Relaxed surfaces of Cd5Te4Se (P3m1)

Miller indices refer to the conventional cell with roughly a = 4.6 Å, c = 37.5 Å. A slab's termination, or an adsorbate's site, needn't be the most stable one. Unless it was free, the lattice is the bulk crystal's, which may come from another functional.

A (11-20) slab (50 Cd, 10 Se and 40 Te atoms), relaxed in r2SCAN:
100
Lattice="7.9256 0 0 0 37.4423 0 0 0 23.5317" pbc="T T F"
Te 7.752 11.631 6.934
Te 2.778 15.448 6.927
Te 7.771 19.268 6.918
Te 2.803 23.069 6.918
Te 7.79 26.882 6.918
Te 2.805 30.718 6.927
Te 7.76 4.38 6.984
Te 7.791 34.549 6.967
Se 2.678 0.721 7.362
Se 2.653 7.977 7.367
Cd 0.435 14.213 7.7
Cd 2.183 18.03 7.694
Cd 0.459 21.844 7.692
Cd 2.203 25.646 7.692
Cd 0.476 29.458 7.69
Cd 2.203 33.297 7.712
Cd 2.164 3.201 7.819
Cd 2.15 10.459 7.803
Cd 0.387 6.89 7.99
Cd 0.424 37.053 7.977
Cd 6.68 3.442 9.405
Cd 6.656 10.777 9.382
Cd 3.91 14.637 9.369
Te 6.614 15.555 9.436
Cd 6.657 18.429 9.358
Te 3.95 19.35 9.43
Cd 3.918 22.225 9.357
Te 6.622 23.158 9.432
Cd 6.668 26.033 9.352
Te 3.964 26.963 9.431
Cd 3.923 29.838 9.352
Te 6.632 30.753 9.438
Cd 6.686 33.617 9.375
Te 4.016 4.45 9.486
Te 3.976 11.768 9.455
Te 3.997 34.563 9.458
Cd 3.96 37.436 9.546
Se 6.587 0.763 9.589
Cd 3.949 7.316 9.565
Se 6.571 8.09 9.588
Se 2.632 0.769 11.766
Cd 2.696 3.447 11.766
Te 0.026 4.442 11.766
Cd 0.007 7.319 11.766
Se 2.614 8.119 11.766
Cd 2.667 10.804 11.766
Te 7.904 11.743 11.766
Cd 7.908 14.604 11.766
Te 2.666 15.56 11.766
Cd 2.649 18.42 11.766
Te 7.887 19.358 11.766
Cd 7.921 22.22 11.766
Te 2.688 23.153 11.766
Cd 2.669 26.016 11.766
Te 7.902 26.943 11.766
Cd 0.003 29.8 11.766
Te 2.69 30.738 11.766
Cd 2.693 33.592 11.766
Te 0.014 34.562 11.766
Cd 0.022 37.431 11.766
Se 6.587 0.763 13.943
Se 6.571 8.09 13.944
Te 4.016 4.45 14.045
Cd 3.949 7.316 13.967
Cd 3.96 37.436 13.985
Cd 6.68 3.442 14.127
Cd 6.656 10.777 14.15
Te 3.976 11.768 14.077
Te 6.614 15.555 14.096
Te 3.95 19.35 14.102
Te 6.622 23.158 14.1
Te 3.964 26.963 14.1
Te 6.632 30.753 14.094
Te 3.997 34.563 14.074
Cd 3.91 14.637 14.163
Cd 6.657 18.429 14.173
Cd 3.918 22.225 14.175
Cd 6.668 26.033 14.179
Cd 3.923 29.838 14.18
Cd 6.686 33.617 14.157
Cd 0.387 6.89 15.542
Cd 0.424 37.053 15.555
Cd 2.164 3.201 15.712
Cd 2.15 10.459 15.729
Cd 0.435 14.213 15.832
Cd 2.183 18.03 15.837
Cd 0.459 21.844 15.84
Cd 2.203 25.646 15.84
Cd 0.476 29.458 15.842
Cd 2.203 33.297 15.819
Se 2.678 0.721 16.169
Se 2.653 7.977 16.164
Te 7.76 4.38 16.548
Te 7.752 11.631 16.597
Te 2.778 15.448 16.605
Te 7.771 19.268 16.613
Te 2.803 23.069 16.613
Te 7.79 26.882 16.614
Te 2.805 30.718 16.604
Te 7.791 34.549 16.565

A (10-10) slab (30 Cd, 6 Se and 24 Te atoms), relaxed in r2SCAN with the first 20 atoms held:
60
Lattice="4.5758 0 0 0 37.4423 0 0 0 23.6265" pbc="T T F"
Te 2.288 4.368 11.153
Cd 2.288 7.216 11.153
Te 2.288 11.593 11.153
Cd 2.288 14.431 11.153
Te 2.288 19.259 11.153
Cd 2.288 22.098 11.153
Te 2.288 26.926 11.153
Cd 2.288 29.764 11.153
Te 2.288 34.588 11.153
Cd 2.288 37.437 11.153
Se 0 0.715 12.474
Cd 0 3.377 12.474
Se 0 7.938 12.474
Cd 0 10.599 12.474
Te 0 15.426 12.474
Cd 0 18.264 12.474
Te 0 23.093 12.474
Cd 0 25.931 12.474
Te 0 30.758 12.474
Cd 0 33.597 12.474
Te 0 4.251 6.942
Te 0 11.389 6.913
Te 0 19.054 6.93
Te 0 26.73 6.931
Te 0 34.473 6.961
Cd 0 13.944 7.826
Cd 0 21.614 7.831
Cd 0 29.29 7.828
Cd 0 6.748 8.016
Cd 0 36.976 8.021
Cd 2.288 3.531 8.421
Cd 2.288 10.745 8.422
Cd 2.288 18.381 8.427
Cd 2.288 26.051 8.427
Cd 2.288 33.722 8.426
Te 2.288 15.418 8.476
Te 2.288 23.09 8.475
Te 2.288 30.767 8.473
Se 2.288 0.782 8.613
Se 2.288 7.992 8.616
Cd 0 37.344 15.047
Cd 0 7.23 15.073
Te 0 11.681 15.124
Te 0 19.269 15.143
Te 0 4.322 15.165
Cd 0 14.624 15.216
Cd 0 22.22 15.201
Te 0 26.881 15.154
Cd 0 29.83 15.186
Te 0 34.433 15.186
Cd 2.288 2.863 15.721
Cd 2.288 10.227 15.72
Cd 2.288 17.817 15.817
Cd 2.288 25.417 15.804
Cd 2.288 32.977 15.822
Se 2.288 0.411 16.307
Se 2.288 7.773 16.317
Te 2.288 15.263 16.726
Te 2.288 22.863 16.711
Te 2.288 30.424 16.718

A (11-21) slab (50 Cd, 10 Se and 40 Te atoms), relaxed in r2SCAN with the first 37 atoms held:
100
Lattice="7.9256 0 0 3.9628 37.5121 0 0 0 25.6251" pbc="T T F"
Cd 2.642 17.951 10.822
Te 7.926 18.944 10.883
Cd 7.926 21.777 11.056
Te 2.642 22.77 11.117
Cd 10.567 25.604 11.29
Te 7.926 26.596 11.35
Cd 7.926 29.43 11.524
Te 10.567 30.422 11.584
Cd 10.567 33.256 11.757
Te 7.926 34.245 11.818
Se 6.605 0.295 12.035
Cd 7.926 37.088 11.992
Cd 6.605 2.952 12.198
Te 3.963 3.941 12.258
Cd 3.963 6.784 12.432
Se 6.605 7.504 12.476
Cd 6.605 10.16 12.638
Te 3.963 11.152 12.699
Cd 3.963 13.985 12.872
Te 6.605 14.978 12.933
Cd 6.605 17.811 13.106
Te 3.963 18.805 13.166
Cd 3.963 21.638 13.34
Te 6.605 22.631 13.4
Cd 6.605 25.464 13.573
Te 3.963 26.457 13.634
Cd 3.963 29.29 13.807
Te 6.605 30.283 13.868
Cd 6.605 33.116 14.041
Te 3.963 34.105 14.101
Se 2.642 0.156 14.319
Cd 3.963 36.949 14.275
Cd 2.642 2.813 14.481
Te 7.926 3.801 14.542
Cd 7.926 6.644 14.716
Se 2.642 7.365 14.76
Cd 2.642 10.021 14.922
Te 7.656 34.45 7.015
Te 3.791 4.167 7.432
Se 6.516 0.377 7.655
Te 3.783 11.391 7.855
Cd 10.142 34.283 7.905
Se 6.619 7.726 8.047
Te 6.741 15.215 8.115
Cd 6.094 2.89 8.205
Cd 8.107 36.949 8.197
Te 3.777 18.995 8.436
Cd 4.357 6.615 8.615
Cd 6.112 10.183 8.647
Te 6.767 22.809 8.674
Cd 4.398 13.931 8.78
Te 3.814 26.665 8.922
Te 6.86 30.31 9.018
Cd 6.136 17.741 9.077
Cd 4.419 21.53 9.325
Cd 6.854 33.027 9.452
Cd 6.147 25.347 9.564
Te 4.224 34.339 9.636
Cd 2.686 3.218 9.826
Cd 4.464 29.193 9.827
Cd 3.941 37.209 9.811
Se 2.547 0.525 9.915
Te 7.914 4.067 9.948
Cd 7.913 6.94 10.199
Se 2.614 7.685 10.299
Cd 2.691 10.404 10.253
Te 7.924 11.335 10.413
Cd 7.854 14.213 10.491
Te 2.638 15.091 10.623
Te 7.917 11.064 14.973
Te 2.646 14.874 15.221
Cd 7.884 13.935 15.27
Cd 2.688 17.756 15.508
Te 7.908 18.672 15.475
Cd 7.874 21.565 15.743
Te 2.648 22.503 15.701
Cd 10.157 32.66 15.82
Cd 8.405 36.355 15.816
Te 7.887 26.322 15.94
Cd 10.589 25.41 15.971
Cd 6.071 2.465 16.161
Te 10.578 29.963 16.212
Cd 4.415 6.118 16.287
Cd 7.796 29.224 16.355
Te 7.753 33.807 16.542
Se 10.623 37.505 16.495
Cd 6.087 9.706 16.58
Se 6.654 7.214 16.936
Cd 4.378 13.422 16.88
Te 3.718 3.563 17.003
Cd 6.147 17.247 17.13
Te 3.731 10.795 17.434
Cd 4.4 21.08 17.364
Cd 6.147 24.881 17.598
Te 6.719 14.605 17.732
Te 3.814 18.442 17.982
Cd 4.636 28.659 18.004
Te 6.745 22.245 18.218
Te 3.802 26.06 18.445
Te 6.684 30.243 18.616

A (10-11) slab (30 Cd, 6 Se and 24 Te atoms), relaxed in r2SCAN with the first 23 atoms held:
60
Lattice="4.5758 0 0 2.2879 37.6514 0 0 0 27.1118" pbc="T T F"
Te 2.288 3.926 11.591
Te 2.288 30.449 11.741
Cd 2.288 6.759 11.891
Cd 2.288 33.272 12.04
Te 2.288 11.111 12.351
Se 4.576 0.155 12.52
Cd 2.288 13.934 12.65
Cd 4.576 2.802 12.8
Te 2.288 18.735 13.158
Se 4.576 7.337 13.28
Cd 2.288 21.558 13.457
Cd 4.576 9.984 13.56
Te 2.288 26.359 13.965
Te 4.576 14.784 14.068
Cd 2.288 29.182 14.264
Cd 4.576 17.606 14.367
Te 2.288 33.979 14.772
Te 4.576 22.408 14.875
Cd 2.288 36.812 15.072
Cd 4.576 25.231 15.174
Te 4.576 3.509 15.532
Te 4.576 30.031 15.682
Cd 4.576 6.342 15.832
Te 4.576 4.116 7.324
Cd 4.576 1.217 8.049
Te 4.576 11.292 8.118
Cd 4.576 6.527 8.79
Se 2.288 0.458 8.865
Cd 2.288 3.307 8.9
Te 4.576 18.955 8.935
Cd 4.576 13.765 9.293
Se 2.288 7.701 9.385
Cd 2.288 10.553 9.567
Te 4.576 26.612 9.745
Te 2.288 15.165 10.073
Cd 4.576 21.42 10.103
Cd 2.288 18.168 10.363
Te 4.576 34.168 10.611
Te 2.288 22.816 10.89
Cd 4.576 29.063 10.924
Cd 2.288 25.8 11.176
Cd 4.576 36.721 11.57
Cd 2.288 2.022 16.045
Cd 4.576 32.924 16.104
Te 4.576 10.805 16.293
Se 4.576 37.213 16.398
Cd 4.576 13.736 16.728
Cd 2.288 9.304 16.755
Se 2.288 6.803 17.099
Te 4.576 18.337 17.12
Cd 4.576 21.302 17.512
Cd 2.288 16.834 17.65
Te 4.576 25.912 17.931
Te 2.288 14.189 18.29
Cd 4.576 28.903 18.299
Cd 2.288 24.4 18.433
Te 4.576 33.544 18.829
Te 2.288 21.749 19.074
Cd 2.288 31.981 19.201
Te 2.288 29.314 19.866
